Relaxed surfaces of AsMo7Pb8O32 (P-4)

Miller indices refer to the conventional cell with roughly a = 7.7 Å, c = 12.1 Å. A slab's termination, or an adsorbate's site, needn't be the most stable one. Unless it was free, the lattice is the bulk crystal's, which may come from another functional.

A (001) slab (1 As, 7 Mo, 32 O and 8 Pb atoms), relaxed in r2SCAN with the first 16 atoms held:
48
Lattice="7.6535 0 0 0 7.6535 0 0 0 25.5328" pbc="T T F"
Mo 5.726 1.918 11.312
Mo 1.927 5.736 11.312
Pb 1.847 1.851 11.36
Pb 5.807 5.803 11.36
O 5.296 0.464 12.237
O 2.357 7.19 12.237
O 6.086 3.371 12.285
O 1.568 4.282 12.285
O 0.274 1.391 13.318
O 3.48 2.386 13.296
O 4.174 5.268 13.296
O 7.379 6.263 13.318
As 0 0 14.275
Pb 3.827 0 14.299
Pb 0 3.827 14.251
Mo 3.827 3.827 14.275
O 4.105 1.387 7.427
O 7.386 2.431 7.434
O 0.268 5.223 7.434
O 3.549 6.267 7.427
Pb 0 0 8.39
Mo 3.827 0 8.433
Mo 0 3.827 8.436
Pb 3.827 3.827 8.436
O 2.29 0.329 9.355
O 1.52 3.508 9.377
O 6.134 4.146 9.377
O 5.363 7.325 9.355
O 7.18 1.544 10.339
O 4.288 2.278 10.325
O 3.366 5.376 10.325
O 0.474 6.109 10.339
O 6.251 0.265 15.228
O 5.303 3.496 15.228
O 2.351 4.157 15.228
O 1.402 7.388 15.228
O 3.481 1.601 16.138
O 4.172 6.053 16.138
O 0.381 2.344 16.217
O 7.273 5.309 16.217
Pb 5.835 1.807 17.081
Mo 1.941 1.945 17.075
Mo 5.713 5.709 17.075
Pb 1.818 5.847 17.081
O 1.639 0.56 18.084
O 2.265 3.29 18.1
O 5.388 4.364 18.1
O 6.014 7.094 18.084

A (001) slab (1 As, 7 Mo, 32 O and 8 Pb atoms), relaxed in r2SCAN with the first 24 atoms held:
48
Lattice="7.6535 0 0 0 7.6535 0 0 0 25.5328" pbc="T T F"
O 1.639 0.56 6.198
O 2.265 3.29 6.183
O 5.388 4.364 6.183
O 6.014 7.094 6.198
Pb 5.835 1.807 7.202
Mo 1.941 1.945 7.208
Mo 5.713 5.709 7.208
Pb 1.818 5.847 7.202
O 3.481 1.601 8.145
O 0.381 2.344 8.065
O 7.273 5.309 8.065
O 4.172 6.053 8.145
O 6.251 0.265 9.055
O 5.303 3.496 9.055
O 2.351 4.157 9.055
O 1.402 7.388 9.055
As 0 0 10.008
Pb 3.827 0 9.984
Pb 0 3.827 10.032
Mo 3.827 3.827 10.008
O 0.274 1.391 10.965
O 3.48 2.386 10.986
O 4.174 5.268 10.986
O 7.379 6.263 10.965
O 5.333 0.52 12.127
O 6.064 3.335 12.08
O 1.59 4.319 12.08
O 2.32 7.133 12.127
Pb 1.859 1.854 12.97
Pb 5.794 5.8 12.97
Mo 5.726 1.929 13.098
Mo 1.927 5.724 13.098
O 7.221 1.563 14.034
O 4.244 2.268 14.049
O 3.41 5.385 14.049
O 0.433 6.09 14.034
O 1.534 3.539 14.927
O 6.12 4.115 14.927
O 2.28 0.301 14.955
O 5.373 7.352 14.955
Pb 0 0 15.939
Mo 3.827 0 15.878
Mo 0 3.827 15.865
Pb 3.827 3.827 15.907
O 4.083 1.38 16.895
O 7.411 2.44 16.88
O 0.243 5.214 16.88
O 3.571 6.274 16.895

A (001) slab with F added as an adsorbate (1 As, 1 F, 7 Mo, 32 O and 8 Pb atoms), relaxed in r2SCAN with the first 24 atoms held:
49
Lattice="7.6535 0 0 0 7.6535 0 0 0 25.5328" pbc="T T F"
O 4.105 1.387 6.177
O 7.386 2.431 6.184
O 0.268 5.223 6.184
O 3.549 6.267 6.177
Pb 0 0 7.14
Mo 3.827 0 7.183
Mo 0 3.827 7.186
Pb 3.827 3.827 7.186
O 2.29 0.329 8.105
O 1.52 3.508 8.127
O 6.134 4.146 8.127
O 5.363 7.325 8.105
O 7.18 1.544 9.089
O 4.288 2.278 9.075
O 3.366 5.376 9.075
O 0.474 6.109 9.089
Pb 1.847 1.851 10.11
Mo 5.726 1.918 10.062
Mo 1.927 5.736 10.062
Pb 5.807 5.803 10.11
O 5.296 0.464 10.987
O 6.086 3.371 11.035
O 1.568 4.282 11.035
O 2.357 7.19 10.987
O 0.286 1.341 12.19
O 4.205 5.263 12.192
O 7.308 6.218 12.2
O 3.545 2.503 12.253
Pb 7.602 3.769 12.991
Pb 3.892 0.104 13.124
As 7.602 7.616 13.101
Mo 3.828 3.918 13.241
O 2.196 4.217 14.035
O 1.419 7.331 14.005
O 6.278 0.289 14.135
O 5.269 3.552 14.231
O 4.053 5.935 14.977
O 3.468 1.519 15.249
O 7.279 5.327 15.17
Pb 1.762 5.77 15.502
O 0.566 2.167 15.792
Mo 5.634 5.67 15.955
Pb 5.86 1.827 16.124
Mo 2.078 1.437 16.409
F 2.152 4.384 16.896
O 5.811 7.075 16.938
O 1.76 7.341 16.867
O 5.371 4.368 17.023
O 2.574 2.074 17.887

A (001) slab with F added as an adsorbate (1 As, 1 F, 7 Mo, 32 O and 8 Pb atoms), relaxed in r2SCAN with the first 24 atoms held:
49
Lattice="7.6535 0 0 0 7.6535 0 0 0 25.5328" pbc="T T F"
O 4.105 1.387 6.177
O 7.386 2.431 6.184
O 0.268 5.223 6.184
O 3.549 6.267 6.177
Pb 0 0 7.14
Mo 3.827 0 7.183
Mo 0 3.827 7.186
Pb 3.827 3.827 7.186
O 2.29 0.329 8.105
O 1.52 3.508 8.127
O 6.134 4.146 8.127
O 5.363 7.325 8.105
O 7.18 1.544 9.089
O 4.288 2.278 9.075
O 3.366 5.376 9.075
O 0.474 6.109 9.089
Pb 1.847 1.851 10.11
Mo 5.726 1.918 10.062
Mo 1.927 5.736 10.062
Pb 5.807 5.803 10.11
O 5.296 0.464 10.987
O 6.086 3.371 11.035
O 1.568 4.282 11.035
O 2.357 7.19 10.987
O 0.208 1.314 11.97
O 4.147 5.221 12.017
O 3.561 2.507 12.213
O 7.428 6.207 12.237
Pb 3.887 7.644 12.997
As 0.058 0.087 13.084
Mo 4.012 3.902 13.173
Pb 0.123 4.293 13.313
O 5.762 3.455 13.672
O 2.289 4.328 13.933
O 1.497 7.533 13.965
O 6.339 0.301 14.082
O 4.55 5.559 14.569
O 0.509 2.614 14.675
O 3.769 2.506 14.937
O 7.366 5.483 15.078
Mo 2.088 2.713 15.676
Pb 5.961 1.948 15.839
Mo 5.679 6.13 15.852
Pb 1.654 6.513 16.107
O 4.764 7.623 16.254
O 1.894 1.311 16.661
O 2.05 4.026 16.779
F 7.219 7.309 16.769
O 5.421 5.023 17.109

A (001) slab (1 As, 7 Mo, 32 O and 8 Pb atoms), relaxed in r2SCAN with the first 24 atoms held:
48
Lattice="7.6535 0 0 0 7.6535 0 0 0 25.5328" pbc="T T F"
O 4.105 1.387 6.177
O 7.386 2.431 6.184
O 0.268 5.223 6.184
O 3.549 6.267 6.177
Pb 0 0 7.14
Mo 3.827 0 7.183
Mo 0 3.827 7.186
Pb 3.827 3.827 7.186
O 2.29 0.329 8.105
O 1.52 3.508 8.127
O 6.134 4.146 8.127
O 5.363 7.325 8.105
O 7.18 1.544 9.089
O 4.288 2.278 9.075
O 3.366 5.376 9.075
O 0.474 6.109 9.089
Pb 1.847 1.851 10.11
Mo 5.726 1.918 10.062
Mo 1.927 5.736 10.062
Pb 5.807 5.803 10.11
O 5.296 0.464 10.987
O 6.086 3.371 11.035
O 1.568 4.282 11.035
O 2.357 7.19 10.987
O 0.254 1.391 12.127
O 3.511 2.438 12.103
O 4.143 5.217 12.102
O 7.4 6.263 12.126
As 0 0 13.083
Pb 3.828 0 13.09
Pb 0 3.826 13.068
Mo 3.826 3.828 13.132
O 6.247 0.244 14.034
O 5.351 3.496 14.042
O 2.3 4.156 14.039
O 1.405 7.41 14.036
O 3.474 1.665 14.912
O 4.178 5.983 14.909
O 0.351 2.36 14.998
O 7.3 5.292 14.997
Mo 5.72 5.651 15.849
Pb 5.832 1.794 15.874
Mo 1.931 1.998 15.851
Pb 1.818 5.862 15.873
O 1.651 0.624 16.872
O 2.235 3.351 16.875
O 5.417 4.297 16.873
O 5.997 7.024 16.871
